Relaxed point defects in Cu2HgSnSe4 (I-42m)

Each is one defect in a periodic cell, named by the atoms that it adds and removes. Nearby atoms may have rearranged, and its site needn't be the most stable one. Unless it was free, the lattice is the bulk crystal's, which may come from another functional.

One interstitial Ca atom (CaCu12Hg6Se24Sn6, charge +2), relaxed in r2SCAN:
49
Lattice="2.9321 -8.7962 -5.7412 2.9321 8.7962 -5.7412 8.7962 -2.9321 5.7412" pbc="T T T"
Cu 5.934 -2.952 -8.585
Cu 8.661 -0.111 -8.323
Se 4.292 4.22 -7.504
Se 7.327 -4.487 -7.362
Se 4.493 -1.464 -7.367
Se 7.245 1.446 -7.309
Se 10.333 -1.521 -7.242
Sn 5.636 5.633 -5.936
Sn 5.715 -5.748 -5.768
Hg 3.032 -8.719 -5.705
Sn 5.85 -0.035 -5.705
Hg 8.687 -3.042 -5.602
Se 10.295 1.391 -4.171
Se 7.277 4.529 -4.171
Se 10.334 -4.486 -4.094
Se 4.388 -4.385 -4.066
Se 13.131 -1.493 -4.121
Se 7.257 -1.448 -4.066
Se 4.477 1.405 -4.073
Se 4.494 7.233 -4.15
Se 7.128 -7.217 -4.029
Cu 2.934 -5.932 -2.957
Cu 8.909 -0.144 -2.936
Cu 5.921 2.952 -2.903
Cu 8.791 -5.869 -2.835
Cu 11.761 -3.011 -2.831
Cu 5.804 -2.903 -2.776
Cu 2.959 -0.021 -2.838
Se 7.656 1.607 -1.83
Se 1.536 1.514 -1.658
Se 10.242 -7.366 -1.627
Se 7.358 -4.346 -1.635
Se 10.241 -1.607 -1.612
Se 10.432 4.303 -1.594
Se 4.286 -1.54 -1.526
Hg 5.89 1.129 -0.16
Sn 8.862 -8.786 0.011
Hg 5.882 -5.826 -0.002
Hg 11.707 -5.794 -0.001
Sn 8.766 -2.956 0.019
Sn 8.942 2.996 0.032
Hg 11.655 -0.128 0.069
Ca 4.659 -1.306 1.313
Se 10.228 -4.332 1.637
Se 7.438 -1.423 1.606
Se 10.288 1.514 1.654
Cu 8.839 -5.93 2.752
Cu 8.846 0.052 2.898
Cu 6.162 -2.903 3.101

One interstitial Ca atom (CaCu12Hg6Se24Sn6), loosely relaxed in r2SCAN:
49
Lattice="2.9321 -8.7962 -5.7412 2.9321 8.7962 -5.7412 8.7962 -2.9321 5.7412" pbc="T T T"
Cu 5.94 -2.964 -8.607
Cu 8.818 -0.032 -8.586
Cu 5.84 2.853 -8.549
Se 4.528 -1.379 -7.442
Se 7.349 -4.437 -7.327
Se 10.259 -1.486 -7.312
Se 7.332 1.4 -7.339
Se 4.398 4.337 -7.335
Hg 3.187 -2.866 -5.758
Sn 5.959 -5.869 -5.711
Sn 11.682 -0.088 -5.686
Sn 5.875 0.009 -5.718
Sn 5.79 5.784 -5.713
Hg 8.793 -3.019 -5.583
Hg 8.725 2.885 -5.613
Se 7.35 -7.36 -4.105
Se 4.435 -4.552 -4.109
Se 13.159 -1.485 -4.097
Se 7.269 -1.396 -4.067
Se 10.318 1.391 -4.08
Se 4.488 1.469 -4.108
Se 7.283 4.492 -4.056
Se 4.451 7.293 -4.112
Se 10.116 -4.4 -3.81
Cu 5.845 -2.982 -2.951
Cu 2.904 0.033 -3.016
Cu 11.702 -2.908 -2.817
Cu 8.767 0.036 -2.805
Cu 5.918 2.942 -2.806
Cu 8.607 -5.844 -2.515
Se 10.623 4.68 -2.17
Se 4.143 -1.69 -1.804
Se 10.203 -1.469 -1.593
Se 1.64 1.454 -1.553
Se 7.459 1.614 -1.552
Se 10.23 -7.394 -1.458
Se 7.204 -4.283 -1.456
Hg 5.743 -0.205 -0.523
Sn 9.2 3.595 -0.179
Sn 8.809 -2.903 0.016
Hg 11.717 5.834 -0.034
Hg 11.606 -0.003 0.125
Ca 7.352 1.592 1.33
Se 10.315 -4.403 1.476
Se 7.357 -1.337 1.517
Se 10.222 1.529 1.72
Cu 8.944 -5.976 2.771
Cu 5.853 -2.785 2.818
Cu 8.904 -0.073 3.081

One interstitial Ca atom (CaCu12Hg6Se24Sn6, charge +1, atomic moments summing to 0.7 μB), relaxed in r2SCAN:
49
Lattice="2.9321 -8.7962 -5.7412 2.9321 8.7962 -5.7412 8.7962 -2.9321 5.7412" pbc="T T T"
Cu 5.887 -2.953 -8.587
Cu 8.813 -0.046 -8.595
Cu 5.844 2.853 -8.555
Se 10.295 -1.475 -7.351
Se 4.499 -1.381 -7.397
Se 7.33 1.395 -7.36
Se 4.41 4.357 -7.358
Se 7.336 -4.416 -7.336
Sn 5.95 -5.844 -5.713
Hg 3.163 -2.858 -5.702
Sn 11.678 -0.084 -5.686
Sn 5.878 0.033 -5.722
Hg 8.735 2.883 -5.658
Sn 5.791 5.778 -5.707
Hg 8.774 -2.929 -5.642
Se 7.325 -7.346 -4.104
Se 4.434 -4.539 -4.098
Se 13.157 -1.477 -4.101
Se 7.282 -1.367 -4.072
Se 10.32 1.41 -4.09
Se 4.5 1.489 -4.104
Se 7.302 4.472 -4.068
Se 4.437 7.277 -4.102
Se 10.178 -4.415 -3.932
Cu 5.852 -2.95 -2.98
Cu 2.941 0.045 -3.011
Cu 11.71 -2.932 -2.829
Cu 8.78 0.052 -2.801
Cu 5.924 2.948 -2.785
Cu 8.616 -5.828 -2.544
Se 10.534 4.574 -1.994
Se 4.141 -1.693 -1.814
Se 10.227 -1.466 -1.618
Se 1.652 1.473 -1.575
Se 7.227 -4.261 -1.511
Se 7.448 1.6 -1.524
Se 10.238 -7.371 -1.439
Hg 5.73 -0.274 -0.476
Sn 9.111 3.431 -0.12
Sn 8.829 -2.901 -0.021
Hg 0.045 0.024 -0.004
Hg 11.658 0 0.085
Ca 7.278 1.495 1.388
Se 10.281 -4.351 1.522
Se 7.397 -1.392 1.551
Se 10.204 1.551 1.669
Cu 8.942 -5.937 2.763
Cu 5.89 -2.83 2.808
Cu 8.907 -0.059 3.098
